Relaxed structures: P63/mmc Mg(10-10) on Fm-3m NaI(100)

6 cells of Mg(10-10) on 5 of NaI(100), with [1-210] along [001]; the film is strained by +1.6% and +1.6% in the plane and −0.9% along its normal. The learned potential PET-MAD placed the film on the substrate, for up to three pairs of terminations. DFT then relaxed up to 6 Å on each side of the interface, with the rest of the substrate held and the rest of the film rigid, and the same atoms of each slab alone.

The interface (30 I, 60 Mg and 30 Na atoms), relaxed in r2SCAN+rVV10:
120
Lattice="4.512 4.512 0 -13.5359 9.0239 0 0 0 44.8" pbc="T T F"
I -4.506 4.511 6.976
I 0.006 4.511 6.976
I -13.53 9.023 6.976
I -9.018 9.023 6.976
I -4.506 9.023 6.976
Na -2.249 2.256 7.149
Na -6.761 6.768 7.149
Na -2.249 6.768 7.149
Na -11.272 11.28 7.149
Na -6.761 11.28 7.149
Na -4.5 4.517 10.186
Na 0.012 4.517 10.186
Na -13.524 9.028 10.186
Na -9.012 9.028 10.186
Na -4.5 9.028 10.186
I -2.253 2.257 10.252
I 2.259 2.257 10.252
I -6.765 6.769 10.252
I -2.253 6.769 10.252
I -6.765 11.281 10.252
I 0 0 13.409
Na -2.256 2.256 13.409
Na 2.256 2.256 13.409
I -4.512 4.512 13.409
I 0 4.512 13.409
Na -6.768 6.768 13.409
Na -2.256 6.768 13.409
I -9.024 9.024 13.409
I -4.512 9.024 13.409
Na -6.768 11.28 13.409
Na 0 0 16.599
I -2.256 2.256 16.599
I 2.256 2.256 16.599
Na -4.512 4.512 16.599
Na 0 4.512 16.599
I -6.768 6.768 16.599
I -2.256 6.768 16.599
Na -9.024 9.024 16.599
Na -4.512 9.024 16.599
I -6.768 11.28 16.599
Na -2.259 2.255 19.745
I -0.013 0.008 19.811
I -4.504 4.499 19.813
I 0 4.508 19.765
Na -6.743 6.739 19.781
Na -2.269 6.777 19.789
I -8.999 8.995 19.803
I -4.538 9.046 19.8
Na -11.267 11.263 19.788
Na -6.795 11.303 19.784
Na -0.002 4.506 22.874
I -2.269 6.775 22.937
Na -4.539 9.043 22.946
I -11.27 11.262 22.94
I -2.26 2.253 23.009
I -6.735 6.728 23.04
Na -9.002 8.994 22.955
I -6.808 11.313 23.038
Na -0.032 0.024 23.066
Na -4.489 4.481 23.079
Mg -2.276 2.291 26.112
Mg -6.06 6.074 26.171
Mg -7.517 12.044 26.183
Mg -0.021 4.547 26.434
Mg -3.781 8.306 26.39
Mg -9.799 9.814 26.38
Mg 0.711 1.514 26.985
Mg 3.016 3.814 26.986
Mg -3.059 5.281 26.984
Mg -9.045 6.805 27.023
Mg -0.753 7.583 26.984
Mg -6.791 9.059 27.023
Mg -1.175 3.396 28.97
Mg -7.15 4.943 28.97
Mg 1.13 5.703 28.97
Mg -4.927 7.164 28.974
Mg -10.942 8.67 28.97
Mg -8.655 10.956 28.973
Mg 1.851 2.676 29.732
Mg -1.898 6.424 29.73
Mg -0.393 0.406 29.789
Mg -4.164 4.179 29.789
Mg -7.934 7.95 29.778
Mg -5.647 10.173 29.775
Mg -2.278 2.294 31.662
Mg -0.022 4.55 31.662
Mg -6.038 6.054 31.662
Mg -3.782 8.31 31.662
Mg -9.798 9.814 31.662
Mg -7.542 12.07 31.662
Mg 0.728 1.541 32.541
Mg 2.984 3.797 32.541
Mg -3.032 5.301 32.541
Mg -9.048 6.805 32.541
Mg -0.776 7.557 32.541
Mg -6.792 9.061 32.541
Mg -1.148 3.423 34.409
Mg -7.164 4.926 34.409
Mg 1.108 5.679 34.409
Mg -4.908 7.183 34.409
Mg -10.924 8.687 34.409
Mg -8.668 10.943 34.409
Mg -0.398 0.412 35.208
Mg 1.858 2.668 35.208
Mg -4.158 4.172 35.208
Mg -1.902 6.428 35.208
Mg -7.918 7.932 35.208
Mg -5.662 10.188 35.208
Mg -2.274 2.289 37.166
Mg -0.018 4.545 37.166
Mg -6.034 6.049 37.166
Mg -3.778 8.305 37.166
Mg -9.794 9.809 37.166
Mg -7.538 12.065 37.166
Mg 0.735 1.537 37.861
Mg 2.991 3.793 37.861
Mg -3.025 5.297 37.861
Mg -9.041 6.801 37.861
Mg -0.769 7.553 37.861
Mg -6.785 9.057 37.861

The slab of Fm-3m NaI(100) alone (30 I and 30 Na atoms), relaxed in r2SCAN+rVV10:
60
Lattice="4.512 4.512 0 -13.5359 9.0239 0 0 0 30.24" pbc="T T F"
I -4.506 4.511 7.097
I 0.006 4.511 7.097
I -13.53 9.023 7.097
I -9.018 9.023 7.097
I -4.506 9.023 7.097
Na -2.249 2.256 7.27
Na -6.761 6.768 7.27
Na -2.249 6.768 7.27
Na -11.272 11.28 7.27
Na -6.761 11.28 7.27
Na -4.5 4.517 10.306
Na 0.012 4.517 10.306
Na -13.524 9.028 10.306
Na -9.012 9.028 10.306
Na -4.5 9.028 10.306
I -2.253 2.257 10.372
I 2.259 2.257 10.372
I -6.765 6.769 10.372
I -2.253 6.769 10.372
I -6.765 11.281 10.372
I 0 0 13.529
Na -2.256 2.256 13.529
Na 2.256 2.256 13.529
I -4.512 4.512 13.529
I 0 4.512 13.529
Na -6.768 6.768 13.529
Na -2.256 6.768 13.529
I -9.024 9.024 13.529
I -4.512 9.024 13.529
Na -6.768 11.28 13.529
Na 0 0 16.72
I -2.256 2.256 16.72
I 2.256 2.256 16.72
Na -4.512 4.512 16.72
Na 0 4.512 16.72
I -6.768 6.768 16.72
I -2.256 6.768 16.72
Na -9.024 9.024 16.72
Na -4.512 9.024 16.72
I -6.768 11.28 16.72
I -0.002 0.004 19.877
Na -2.258 2.257 19.948
Na 2.255 2.258 19.945
I -4.513 4.516 19.877
I -0.003 4.517 19.876
Na -6.769 6.771 19.947
Na -2.256 6.767 19.944
I -9.025 9.026 19.877
I -4.512 9.027 19.877
Na -6.77 11.28 19.945
Na 0.001 0.008 22.972
Na -4.512 4.516 22.97
Na -0.003 4.516 22.969
Na -9.024 9.032 22.97
Na -4.505 9.033 22.968
I -2.258 2.263 23.142
I 2.251 2.263 23.14
I -6.771 6.773 23.143
I -2.258 6.773 23.141
I -6.772 11.287 23.142

The strained slab of P63/mmc Mg(10-10) alone (60 Mg atoms), relaxed in r2SCAN+rVV10:
60
Lattice="4.512 4.512 0 -13.5359 9.0239 0 0 0 25.6" pbc="T T F"
Mg -2.279 2.301 7.041
Mg -0.023 4.557 7.041
Mg -6.039 6.061 7.041
Mg -3.783 8.317 7.041
Mg -9.799 9.821 7.041
Mg -7.543 12.077 7.041
Mg 0.729 1.549 7.736
Mg 2.985 3.805 7.736
Mg -3.031 5.309 7.736
Mg -9.047 6.813 7.736
Mg -0.775 7.565 7.736
Mg -6.791 9.069 7.736
Mg -1.153 3.432 9.693
Mg -7.169 4.936 9.693
Mg 1.103 5.688 9.693
Mg -4.913 7.192 9.693
Mg -10.929 8.696 9.693
Mg -8.673 10.952 9.693
Mg -0.401 0.425 10.492
Mg 1.855 2.681 10.492
Mg -4.161 4.185 10.492
Mg -1.905 6.441 10.492
Mg -7.921 7.945 10.492
Mg -5.665 10.201 10.492
Mg -2.283 2.304 12.36
Mg -0.027 4.561 12.36
Mg -6.043 6.064 12.36
Mg -3.787 8.321 12.36
Mg -9.803 9.825 12.36
Mg -7.547 12.081 12.36
Mg 0.723 1.551 13.238
Mg 2.979 3.807 13.238
Mg -3.037 5.311 13.238
Mg -9.053 6.815 13.238
Mg -0.781 7.567 13.238
Mg -6.797 9.071 13.238
Mg -1.154 3.433 15.107
Mg -7.17 4.937 15.107
Mg 1.102 5.689 15.107
Mg -4.914 7.193 15.107
Mg -10.93 8.697 15.107
Mg -8.674 10.953 15.107
Mg -0.404 0.422 15.906
Mg 1.852 2.678 15.906
Mg -4.164 4.182 15.906
Mg -1.908 6.438 15.906
Mg -7.924 7.942 15.906
Mg -5.668 10.198 15.906
Mg -2.28 2.299 17.863
Mg -0.024 4.555 17.863
Mg -6.04 6.059 17.863
Mg -3.784 8.315 17.863
Mg -9.8 9.819 17.863
Mg -7.544 12.075 17.863
Mg 0.729 1.547 18.559
Mg 2.985 3.803 18.559
Mg -3.031 5.307 18.559
Mg -9.047 6.811 18.559
Mg -0.775 7.563 18.559
Mg -6.791 9.067 18.559
